Computed properties of CsKLiInCl6 (P3m1)

This crystal was modelled from Cs2LiAlCl6 (P-3m1; itself a constructed crystal) by replacing Al by In, then replacing 50% of the Cs by K in an ordered pattern.

The geometry is from r2SCAN (our DFT code, 500 eV cutoff) under symmetry constraints. Single-point runs followed with the hybrid HSE06 (our DFT code). Values from PBEsol (our DFT code) follow a separate relaxation.

Computing times, on virtual CPUs of a shared AMD EPYC server
Method | k-points | One run
r2SCAN (our DFT code) | 4×4×4 | 39 s on 1 CPU
PBEsol (our DFT code) | 4×4×4 | 22 s on 1 CPU
r2SCAN+D3(BJ)-ATM (our DFT code) | 4×4×4 | 19 s on 1 CPU
TM (VASP) | 4×4×4 | not given
DD-RSH-CAM (VASP) | 2×2×2 | not given
HSE06 (our DFT code) | 2×2×2 | 31 s on 1 CPU
One run is the wall time to compute the 10-atom cell from scratch, at fixed geometry with those k-points, plus any analysis of its bands, orbitals and charges, which differs between methods. One run of DD-RSH-CAM (VASP) leaves out the run for its permittivity.

The crystal is trigonal (P3m1). Its primitive cell in fractional coordinates:
a, b, c = 7.211, 7.211, 6.247 Å; α, β, γ = 90°, 90°, 120°
Li 0 0 0.9932
In 0 0 0.4902
Cl 0.3236 0.1618 0.7321
Cl 0.6772 0.8386 0.2482
Cl 0.8382 0.1618 0.7321
Cl 0.1614 0.8386 0.2482
Cl 0.8382 0.6764 0.7321
Cl 0.1614 0.3228 0.2482
K 0.6667 0.3333 0.3196
Cs 0.3333 0.6667 0.7562

Property | Method and value
Band gap (eV) | r2SCAN gives 4.20, HSE06 gives 5.00, PBEsol gives 3.53
Formation energy (eV/atom) | r2SCAN gives −1.925, PBEsol gives −1.704
Volume per atom (Å³) | r2SCAN gives 28.13, PBEsol gives 27.33
Harmonic-mean electron mass (m_e) | r2SCAN gives 0.701, PBEsol gives 0.631
Harmonic-mean hole mass (m_e) | r2SCAN gives 1.84, PBEsol gives 1.71
Long-wavelength refractive index | r2SCAN gives 1.63, PBEsol gives 1.70

In r2SCAN the gap is direct; the valence edge is mainly Cl p; the conduction edge is mainly In s and Cl p. The hybrid DD-RSH-CAM in the program VASP disagrees on the band gap, giving 7.22 eV.

At 0 K, r2SCAN finds a vibration that is very soft or unstable, though r2SCAN+D3(BJ)-ATM in our DFT code finds no imaginary vibration at the zone centre.